Relaxed structures from a DFT study of Co(CO)3(NO) adsorbed on bare cubic TaN(100), distorted

They can include metastable forms and reference structures, such as a clean host or a free molecule. Learned potentials proposed many of the starting structures, and made any amorphous part.

A slab (3 C, 1 Co, 49 N, 4 O and 48 Ta atoms), relaxed in r2SCAN+rVV10 with the first 32 atoms held:
105
Lattice="12.4087 0 0 0 12.4087 0 0 0 26" pbc="T T F"
N 0 0 5
N 3.102 0 5
N 6.204 0 5
N 9.306 0 5
Ta 1.551 1.551 5
Ta 4.653 1.551 5
Ta 7.755 1.551 5
Ta 10.858 1.551 5
N 0 3.102 5
N 3.102 3.102 5
N 6.204 3.102 5
N 9.306 3.102 5
Ta 1.551 4.653 5
Ta 4.653 4.653 5
Ta 7.755 4.653 5
Ta 10.858 4.653 5
N 0 6.204 5
N 3.102 6.204 5
N 6.204 6.204 5
N 9.306 6.204 5
Ta 1.551 7.755 5
Ta 4.653 7.755 5
Ta 7.755 7.755 5
Ta 10.858 7.755 5
N 0 9.306 5
N 3.102 9.306 5
N 6.204 9.306 5
N 9.306 9.306 5
Ta 1.551 10.858 5
Ta 4.653 10.858 5
Ta 7.755 10.858 5
Ta 10.858 10.858 5
N 4.713 1.373 7.1
N 1.552 1.707 7.124
N 7.745 1.75 7.082
Ta 6.035 3.128 7.146
Ta 9.473 3.139 7.078
Ta 12.231 3.098 7.106
N 1.555 4.459 7.099
N 4.662 4.845 7.106
Ta 9.131 6.197 7.114
N 4.638 7.549 7.093
N 10.858 7.579 7.067
N 1.526 7.912 7.131
N 7.771 7.95 7.073
N 1.52 10.678 7.138
N 7.745 10.66 7.125
N 4.73 11.009 7.113
N 10.857 11.035 7.137
Ta 0.138 12.401 7.129
Ta 6.413 0.005 7.167
N 10.851 1.404 7.191
Ta 3.258 3.089 7.194
N 10.864 4.798 7.168
Ta 0.115 6.164 7.155
Ta 2.966 6.195 7.242
Ta 6.403 6.229 7.157
Ta 3.23 9.299 7.2
Ta 6.027 9.259 7.161
Ta 12.248 9.295 7.159
Ta 3.028 12.392 7.199
Ta 9.163 0.031 7.265
N 7.738 4.511 7.252
Ta 9.44 9.294 7.275
Ta 1.704 1.447 9.225
Ta 4.534 1.47 9.217
N 9.368 3.068 9.178
Ta 4.542 4.656 9.194
Ta 1.6 4.753 9.193
N 9.412 6.196 9.227
Ta 1.641 7.728 9.227
Ta 4.546 7.795 9.2
Ta 10.887 7.856 9.189
Ta 10.787 10.799 9.232
Ta 1.665 10.949 9.242
Ta 4.539 10.926 9.234
Ta 7.864 10.861 9.222
Ta 7.781 1.474 9.264
N 0.004 3.097 9.256
N 6.125 3.097 9.322
N 6.14 6.163 9.34
Ta 7.787 7.597 9.306
N 0.022 0.012 9.438
N 12.396 6.193 9.434
N 6.18 9.31 9.373
N 6.201 12.373 9.437
Ta 10.896 1.539 9.53
N 0.037 9.341 9.454
N 3.056 3.097 9.551
N 3.07 9.329 9.63
N 9.274 9.252 9.598
N 9.376 12.398 9.588
Ta 7.769 4.593 9.652
N 3.123 6.223 9.706
Ta 10.747 4.588 9.789
N 3.125 12.399 9.931
O 10.818 2.145 11.348
C 8.171 5.933 11.345
O 7.875 1.943 11.389
C 8.046 3.166 11.385
O 7.946 7.171 11.392
N 10.709 3.61 11.451
Co 9.071 4.494 11.965
C 9.271 4.618 13.701
O 9.398 4.68 14.838

A slab (3 C, 1 Co, 49 N, 4 O and 48 Ta atoms), relaxed in r2SCAN+rVV10 with the first 32 atoms held:
105
Lattice="12.4087 0 0 0 12.4087 0 0 0 26" pbc="T T F"
N 0 0 5
N 3.102 0 5
N 6.204 0 5
N 9.306 0 5
Ta 1.551 1.551 5
Ta 4.653 1.551 5
Ta 7.755 1.551 5
Ta 10.858 1.551 5
N 0 3.102 5
N 3.102 3.102 5
N 6.204 3.102 5
N 9.306 3.102 5
Ta 1.551 4.653 5
Ta 4.653 4.653 5
Ta 7.755 4.653 5
Ta 10.858 4.653 5
N 0 6.204 5
N 3.102 6.204 5
N 6.204 6.204 5
N 9.306 6.204 5
Ta 1.551 7.755 5
Ta 4.653 7.755 5
Ta 7.755 7.755 5
Ta 10.858 7.755 5
N 0 9.306 5
N 3.102 9.306 5
N 6.204 9.306 5
N 9.306 9.306 5
Ta 1.551 10.858 5
Ta 4.653 10.858 5
Ta 7.755 10.858 5
Ta 10.858 10.858 5
N 4.634 1.366 7.122
N 10.853 1.351 7.149
N 1.58 1.728 7.134
N 7.777 1.731 7.127
Ta 9.492 3.082 7.12
N 1.571 4.471 7.108
N 7.811 4.474 7.11
N 4.677 4.849 7.092
N 10.86 4.816 7.091
Ta 9.16 6.241 7.097
N 4.696 7.557 7.096
N 1.543 7.938 7.071
Ta 3.28 9.304 7.146
Ta 9.486 9.284 7.084
Ta 12.218 9.316 7.12
N 1.566 10.659 7.08
N 7.738 10.678 7.086
N 4.65 11.045 7.101
N 10.838 11.032 7.121
Ta 3.279 3.106 7.159
Ta 6.077 3.114 7.202
Ta 12.298 3.09 7.228
Ta 0.136 6.214 7.204
Ta 2.971 6.207 7.202
Ta 6.419 6.187 7.249
N 10.883 7.607 7.22
N 7.736 7.929 7.17
Ta 6.058 9.295 7.193
Ta 0.121 12.385 7.239
Ta 2.927 12.404 7.179
Ta 9.136 12.389 7.157
Ta 6.343 12.404 7.256
Ta 1.49 1.516 9.239
Ta 4.704 1.546 9.216
Ta 7.653 1.491 9.22
Ta 10.968 1.581 9.23
Ta 10.999 4.534 9.193
Ta 1.541 4.622 9.214
Ta 4.588 4.607 9.191
N 9.43 6.112 9.201
Ta 1.533 7.647 9.171
Ta 4.525 7.746 9.183
N 9.273 9.355 9.162
Ta 1.546 10.922 9.184
Ta 4.674 10.869 9.195
N 9.341 3.093 9.349
Ta 7.686 4.846 9.341
N 0.044 9.238 9.304
Ta 7.673 10.968 9.254
N 9.316 0.027 9.394
N 6.003 6.228 9.448
N 6.158 9.26 9.428
Ta 10.939 10.792 9.4
N 3.099 0.014 9.508
N 3.099 3.047 9.504
N 6.223 3.145 9.518
N 12.386 6.191 9.525
Ta 7.729 7.709 9.488
N 3.079 9.336 9.464
N 3.07 6.15 9.604
N 12.399 12.388 9.642
N 6.115 0.021 9.669
N 0.072 3.07 9.709
Ta 10.74 7.793 9.692
C 8.043 6.479 11.249
N 10.658 8.791 11.318
O 10.803 10.182 11.294
O 7.864 5.25 11.439
O 7.766 10.575 11.46
C 8.103 9.46 11.742
Co 8.93 7.954 11.852
C 9.459 7.245 13.381
O 9.775 6.777 14.378

A slab (3 C, 1 Co, 49 N, 4 O and 48 Ta atoms), relaxed in r2SCAN+rVV10 with the first 32 atoms held:
105
Lattice="12.4087 0 0 0 12.4087 0 0 0 26" pbc="T T F"
N 0 0 5
N 3.102 0 5
N 6.204 0 5
N 9.306 0 5
Ta 1.551 1.551 5
Ta 4.653 1.551 5
Ta 7.755 1.551 5
Ta 10.858 1.551 5
N 0 3.102 5
N 3.102 3.102 5
N 6.204 3.102 5
N 9.306 3.102 5
Ta 1.551 4.653 5
Ta 4.653 4.653 5
Ta 7.755 4.653 5
Ta 10.858 4.653 5
N 0 6.204 5
N 3.102 6.204 5
N 6.204 6.204 5
N 9.306 6.204 5
Ta 1.551 7.755 5
Ta 4.653 7.755 5
Ta 7.755 7.755 5
Ta 10.858 7.755 5
N 0 9.306 5
N 3.102 9.306 5
N 6.204 9.306 5
N 9.306 9.306 5
Ta 1.551 10.858 5
Ta 4.653 10.858 5
Ta 7.755 10.858 5
Ta 10.858 10.858 5
N 4.589 1.383 7.113
N 10.839 1.354 7.147
N 1.581 1.735 7.132
N 7.776 1.736 7.144
Ta 9.485 3.105 7.137
N 1.553 4.452 7.102
N 7.806 4.503 7.113
N 10.868 4.82 7.083
N 4.68 4.859 7.094
Ta 9.182 6.277 7.113
N 4.672 7.548 7.091
N 1.546 7.931 7.063
N 7.72 7.948 7.068
Ta 3.281 9.276 7.143
Ta 9.469 9.28 7.107
Ta 12.203 9.307 7.121
N 1.556 10.646 7.077
N 7.74 10.685 7.114
N 4.605 11.021 7.113
N 10.826 11.031 7.102
Ta 9.127 12.404 7.13
Ta 6.284 0.009 7.209
Ta 3.291 3.121 7.153
Ta 6.088 3.115 7.193
Ta 0.14 6.199 7.218
Ta 2.943 6.187 7.165
Ta 6.06 9.287 7.231
Ta 0.119 12.381 7.238
Ta 2.909 12.392 7.172
Ta 12.28 3.09 7.252
Ta 6.405 6.205 7.298
N 10.887 7.61 7.251
Ta 1.478 1.535 9.227
Ta 4.757 1.48 9.232
Ta 7.636 1.453 9.245
Ta 10.963 1.572 9.23
Ta 1.494 4.628 9.197
Ta 4.629 4.626 9.184
N 9.403 6.097 9.188
Ta 1.534 7.659 9.16
Ta 4.676 7.852 9.188
N 9.228 9.321 9.204
Ta 1.544 10.94 9.18
Ta 4.743 10.954 9.226
Ta 7.601 10.981 9.23
Ta 10.943 4.529 9.255
N 0.075 9.267 9.316
N 3.114 3.061 9.425
N 9.309 3.058 9.351
Ta 7.62 4.782 9.354
Ta 7.759 7.62 9.397
N 3.114 9.346 9.414
Ta 10.884 10.732 9.377
N 9.285 12.402 9.381
N 3.094 0.022 9.486
N 6.212 3.115 9.545
N 0.002 6.203 9.516
N 3.074 6.177 9.484
N 6.003 6.235 9.526
N 6.225 9.314 9.543
N 12.381 12.372 9.608
N 0.079 3.055 9.686
Ta 10.856 7.778 9.669
N 6.173 0.02 9.924
C 8.116 6.479 11.278
N 10.7 8.792 11.302
O 10.741 10.158 11.317
O 7.762 5.284 11.449
O 10.788 4.816 11.524
C 10.419 5.92 11.793
Co 9.595 7.387 11.961
C 8.917 7.866 13.529
O 8.485 8.091 14.565

A slab (3 C, 1 Co, 49 N, 4 O and 48 Ta atoms), relaxed in r2SCAN+rVV10 with the first 32 atoms held:
105
Lattice="12.4087 0 0 0 12.4087 0 0 0 26" pbc="T T F"
N 0 0 5
N 3.102 0 5
N 6.204 0 5
N 9.306 0 5
Ta 1.551 1.551 5
Ta 4.653 1.551 5
Ta 7.755 1.551 5
Ta 10.858 1.551 5
N 0 3.102 5
N 3.102 3.102 5
N 6.204 3.102 5
N 9.306 3.102 5
Ta 1.551 4.653 5
Ta 4.653 4.653 5
Ta 7.755 4.653 5
Ta 10.858 4.653 5
N 0 6.204 5
N 3.102 6.204 5
N 6.204 6.204 5
N 9.306 6.204 5
Ta 1.551 7.755 5
Ta 4.653 7.755 5
Ta 7.755 7.755 5
Ta 10.858 7.755 5
N 0 9.306 5
N 3.102 9.306 5
N 6.204 9.306 5
N 9.306 9.306 5
Ta 1.551 10.858 5
Ta 4.653 10.858 5
Ta 7.755 10.858 5
Ta 10.858 10.858 5
Ta 9.15 0.012 7.144
N 4.661 1.37 7.123
N 10.846 1.38 7.101
N 7.757 1.731 7.097
N 1.574 1.757 7.074
Ta 3.305 3.112 7.12
Ta 9.501 3.128 7.083
Ta 12.231 3.098 7.143
N 1.569 4.468 7.069
N 7.742 4.484 7.086
N 4.669 4.862 7.1
Ta 9.186 6.165 7.121
N 4.668 7.56 7.125
N 10.873 7.592 7.117
N 1.603 7.948 7.107
N 7.809 7.923 7.122
Ta 3.316 9.307 7.126
Ta 9.498 9.316 7.109
N 1.61 10.69 7.123
N 7.793 10.676 7.138
N 4.637 11.053 7.125
Ta 2.928 0.018 7.165
Ta 6.075 3.124 7.228
N 10.894 4.808 7.243
Ta 0.149 6.198 7.218
Ta 2.942 6.206 7.17
Ta 6.097 9.3 7.218
Ta 12.331 9.324 7.225
N 10.865 11.049 7.157
Ta 0.13 0.027 7.253
Ta 6.345 0.001 7.253
Ta 6.384 6.213 7.295
Ta 1.532 1.475 9.175
Ta 4.728 1.505 9.208
N 9.244 3.066 9.168
Ta 4.692 4.607 9.189
Ta 1.494 4.788 9.172
N 9.38 6.271 9.243
Ta 1.483 7.834 9.212
Ta 4.717 7.753 9.215
Ta 11.002 7.885 9.22
Ta 1.461 10.85 9.233
Ta 4.736 10.833 9.219
Ta 10.983 10.797 9.248
Ta 7.668 10.913 9.229
Ta 7.652 1.437 9.254
N 0.107 3.174 9.348
Ta 7.739 4.708 9.296
Ta 7.672 7.642 9.301
N 9.338 9.32 9.35
Ta 10.933 1.68 9.379
N 3.142 3.088 9.38
N 3.134 9.318 9.421
N 3.096 12.378 9.446
N 9.317 12.391 9.371
N 6.203 3.096 9.486
N 3.091 6.245 9.453
N 12.378 0.024 9.613
N 6.096 6.165 9.618
N 12.386 6.24 9.572
N 6.243 9.291 9.6
Ta 10.806 4.612 9.655
N 6.131 12.353 9.712
N 0.057 9.338 9.833
O 10.796 2.269 11.309
N 10.677 3.649 11.283
O 7.739 1.836 11.517
O 8.028 7.184 11.506
C 8.352 6.037 11.662
C 8.107 2.932 11.776
Co 8.909 4.447 11.961
C 9.472 4.582 13.627
O 9.811 4.681 14.714

A slab (3 C, 1 Co, 49 N, 4 O and 48 Ta atoms), relaxed in rev-vdW-DF2 with the first 32 atoms held:
105
Lattice="12.4534 0 0 0 12.4534 0 0 0 26.0936" pbc="T T F"
N 0 0 5.018
N 3.113 0 5.018
N 6.226 0 5.018
N 9.339 0 5.018
Ta 1.557 1.557 5.018
Ta 4.67 1.557 5.018
Ta 7.783 1.557 5.018
Ta 10.897 1.557 5.018
N 0 3.113 5.018
N 3.113 3.113 5.018
N 6.226 3.113 5.018
N 9.339 3.113 5.018
Ta 1.557 4.67 5.018
Ta 4.67 4.67 5.018
Ta 7.783 4.67 5.018
Ta 10.897 4.67 5.018
N 0 6.226 5.018
N 3.113 6.226 5.018
N 6.226 6.226 5.018
N 9.339 6.226 5.018
Ta 1.557 7.783 5.018
Ta 4.67 7.783 5.018
Ta 7.783 7.783 5.018
Ta 10.897 7.783 5.018
N 0 9.339 5.018
N 3.113 9.339 5.018
N 6.226 9.339 5.018
N 9.339 9.339 5.018
Ta 1.557 10.897 5.018
Ta 4.67 10.897 5.018
Ta 7.783 10.897 5.018
Ta 10.897 10.897 5.018
N 4.707 1.389 7.141
N 1.559 1.717 7.145
N 7.778 1.737 7.117
Ta 9.501 3.146 7.113
Ta 12.279 3.109 7.145
N 1.556 4.487 7.13
N 4.679 4.852 7.144
N 4.662 7.6 7.14
N 10.908 7.621 7.114
N 7.794 7.967 7.107
Ta 0.129 0.001 7.183
Ta 6.404 0.006 7.2
N 10.887 1.402 7.174
Ta 3.255 3.108 7.227
Ta 6.087 3.135 7.172
N 10.908 4.819 7.204
Ta 0.124 6.2 7.188
Ta 6.411 6.247 7.18
Ta 9.183 6.223 7.15
N 1.537 7.941 7.161
Ta 3.229 9.339 7.234
Ta 6.074 9.32 7.184
Ta 12.306 9.342 7.197
N 1.533 10.735 7.164
N 7.782 10.719 7.161
N 4.711 11.06 7.162
N 10.889 11.07 7.165
Ta 3.012 12.443 7.238
Ta 9.202 0.028 7.288
N 7.78 4.535 7.265
Ta 2.981 6.223 7.253
Ta 9.467 9.33 7.279
N 9.366 3.094 9.213
Ta 1.602 4.745 9.234
Ta 4.577 4.662 9.242
Ta 10.942 7.874 9.238
Ta 1.667 1.491 9.254
Ta 4.572 1.533 9.252
Ta 7.803 1.485 9.308
N 0.026 3.124 9.313
N 9.445 6.232 9.271
Ta 1.639 7.793 9.272
Ta 4.577 7.846 9.253
Ta 1.635 10.942 9.283
Ta 4.595 10.903 9.276
Ta 7.859 10.902 9.27
Ta 10.85 10.861 9.275
N 6.154 3.118 9.376
N 6.161 6.204 9.376
Ta 7.812 7.649 9.351
N 6.211 9.344 9.45
N 0.026 0.005 9.503
Ta 10.922 1.559 9.488
N 0.004 6.225 9.466
N 0.036 9.373 9.522
N 6.212 12.426 9.481
N 3.075 3.113 9.611
N 9.325 9.307 9.601
N 9.388 12.434 9.607
Ta 7.783 4.638 9.685
N 3.131 6.254 9.68
N 3.092 9.366 9.709
Ta 10.803 4.604 9.775
N 3.143 12.442 9.778
O 10.834 2.174 11.37
C 8.06 3.211 11.414
N 10.723 3.592 11.429
C 8.169 5.972 11.392
O 7.895 1.983 11.45
O 7.958 7.217 11.456
Co 9.117 4.531 12.007
C 9.289 4.59 13.762
O 9.39 4.606 14.911

A slab (3 C, 1 Co, 49 N, 4 O and 48 Ta atoms), relaxed in vdW-DF2 with the first 32 atoms held:
105
Lattice="12.7711 0 0 0 12.7711 0 0 0 26.7592" pbc="T T F"
N 0 0 5.146
N 3.193 0 5.146
N 6.385 0 5.146
N 9.578 0 5.146
Ta 1.596 1.596 5.146
Ta 4.789 1.596 5.146
Ta 7.981 1.596 5.146
Ta 11.175 1.596 5.146
N 0 3.193 5.146
N 3.193 3.193 5.146
N 6.385 3.193 5.146
N 9.578 3.193 5.146
Ta 1.596 4.789 5.146
Ta 4.789 4.789 5.146
Ta 7.981 4.789 5.146
Ta 11.175 4.789 5.146
N 0 6.385 5.146
N 3.193 6.385 5.146
N 6.385 6.385 5.146
N 9.578 6.385 5.146
Ta 1.596 7.981 5.146
Ta 4.789 7.981 5.146
Ta 7.981 7.981 5.146
Ta 11.175 7.981 5.146
N 0 9.578 5.146
N 3.193 9.578 5.146
N 6.385 9.578 5.146
N 9.578 9.578 5.146
Ta 1.596 11.175 5.146
Ta 4.789 11.175 5.146
Ta 7.981 11.175 5.146
Ta 11.175 11.175 5.146
N 4.877 1.394 7.333
N 11.211 1.545 7.266
N 7.916 1.811 7.301
N 11.069 4.843 7.302
N 4.829 4.959 7.337
Ta 0.024 6.17 7.335
N 4.877 7.769 7.317
N 11.253 7.885 7.324
N 7.949 8.193 7.27
Ta 12.711 9.707 7.337
N 7.949 11.005 7.337
N 11.059 11.311 7.347
Ta 0.047 12.63 7.324
Ta 6.649 0.03 7.433
Ta 9.402 0.062 7.439
N 1.572 1.659 7.354
Ta 3.386 3.151 7.4
Ta 6.155 3.194 7.361
Ta 9.624 3.183 7.392
Ta 12.727 3.318 7.368
N 1.729 4.645 7.395
Ta 6.667 6.373 7.351
Ta 9.413 6.421 7.379
N 1.529 8.052 7.361
Ta 3.388 9.54 7.393
Ta 6.165 9.559 7.38
N 1.698 11.024 7.386
N 4.873 11.329 7.356
N 8.001 4.642 7.51
Ta 3.162 6.384 7.509
Ta 9.633 9.555 7.518
Ta 3.174 12.752 7.508
Ta 1.772 1.467 9.521
N 6.295 3.198 9.55
Ta 4.671 4.871 9.534
N 9.73 6.331 9.546
N 6.374 6.361 9.538
Ta 1.747 7.832 9.537
Ta 4.632 7.861 9.544
Ta 11.074 8.142 9.523
N 0.025 0.004 9.608
Ta 4.657 1.473 9.551
Ta 8.088 1.627 9.584
N 0.018 3.149 9.557
N 9.822 3.125 9.571
Ta 1.764 4.92 9.573
N 0.04 6.362 9.614
Ta 8.114 7.988 9.605
N 6.384 9.549 9.593
N 12.762 9.574 9.61
Ta 8.134 10.992 9.552
Ta 11.028 11.027 9.56
Ta 1.754 11.312 9.563
Ta 4.656 11.29 9.57
N 6.404 12.735 9.648
N 9.671 0.019 9.719
N 3.175 3.173 9.795
N 3.159 9.577 9.781
Ta 7.994 4.649 9.962
Ta 11.315 1.552 10.173
Ta 11.159 4.814 10.236
N 3.226 6.387 10.29
N 9.608 9.563 10.27
N 3.227 12.765 10.303
C 8.164 3.309 11.698
C 8.183 6.016 11.732
O 8.07 2.07 11.809
O 8.098 7.248 11.812
O 11.377 1.523 11.918
N 11.036 4.87 12.039
Co 9.166 4.675 12.522
C 8.943 4.63 14.328
O 8.753 4.606 15.463

A slab (48 N and 48 Ta atoms), relaxed in rev-vdW-DF2 with the first 32 atoms held:
96
Lattice="12.4534 0 0 0 12.4534 0 0 0 26.0936" pbc="T T F"
N 0 0 5.018
N 3.113 0 5.018
N 6.226 0 5.018
N 9.339 0 5.018
Ta 1.557 1.557 5.018
Ta 4.67 1.557 5.018
Ta 7.783 1.557 5.018
Ta 10.897 1.557 5.018
N 0 3.113 5.018
N 3.113 3.113 5.018
N 6.226 3.113 5.018
N 9.339 3.113 5.018
Ta 1.557 4.67 5.018
Ta 4.67 4.67 5.018
Ta 7.783 4.67 5.018
Ta 10.897 4.67 5.018
N 0 6.226 5.018
N 3.113 6.226 5.018
N 6.226 6.226 5.018
N 9.339 6.226 5.018
Ta 1.557 7.783 5.018
Ta 4.67 7.783 5.018
Ta 7.783 7.783 5.018
Ta 10.897 7.783 5.018
N 0 9.339 5.018
N 3.113 9.339 5.018
N 6.226 9.339 5.018
N 9.339 9.339 5.018
Ta 1.557 10.897 5.018
Ta 4.67 10.897 5.018
Ta 7.783 10.897 5.018
Ta 10.897 10.897 5.018
Ta 0.16 0.001 7.166
Ta 6.39 0.001 7.168
N 4.687 1.381 7.153
N 10.911 1.382 7.154
N 1.542 1.733 7.161
N 7.767 1.735 7.159
Ta 3.234 3.113 7.248
Ta 6.058 3.112 7.171
Ta 12.29 3.113 7.169
N 1.541 4.494 7.16
N 7.766 4.492 7.159
N 4.688 4.845 7.153
N 10.912 4.844 7.154
Ta 0.16 6.227 7.166
Ta 6.39 6.227 7.168
N 4.687 7.607 7.153
N 10.912 7.609 7.155
N 1.542 7.96 7.161
N 7.766 7.961 7.159
Ta 3.233 9.34 7.248
Ta 6.057 9.339 7.171
Ta 12.29 9.34 7.168
N 1.541 10.721 7.161
N 7.766 10.719 7.159
N 4.687 11.072 7.153
N 10.912 11.071 7.155
Ta 3.002 0 7.257
Ta 9.224 0 7.255
Ta 9.457 3.113 7.251
Ta 3.001 6.226 7.257
Ta 9.224 6.227 7.255
Ta 9.457 9.34 7.252
Ta 1.647 1.494 9.272
Ta 7.87 1.503 9.27
Ta 4.588 1.568 9.263
Ta 10.815 1.582 9.263
Ta 10.815 4.643 9.262
Ta 1.647 4.732 9.272
Ta 4.589 4.657 9.263
Ta 7.872 4.723 9.27
Ta 1.647 7.721 9.272
Ta 7.871 7.73 9.27
Ta 4.588 7.797 9.263
Ta 10.815 7.81 9.263
Ta 4.589 10.885 9.263
Ta 7.871 10.949 9.271
Ta 10.813 10.872 9.263
Ta 1.646 10.958 9.273
N 0.008 0.001 9.436
N 6.239 0 9.441
N 6.211 3.112 9.412
N 12.442 3.113 9.412
N 0.009 6.227 9.436
N 6.239 6.227 9.44
N 6.211 9.34 9.412
N 12.442 9.34 9.411
N 3.077 3.114 9.65
N 3.154 -0.001 9.736
N 9.382 0 9.715
N 9.3 3.112 9.665
N 3.156 6.226 9.733
N 9.383 6.227 9.713
N 3.077 9.341 9.651
N 9.3 9.339 9.667
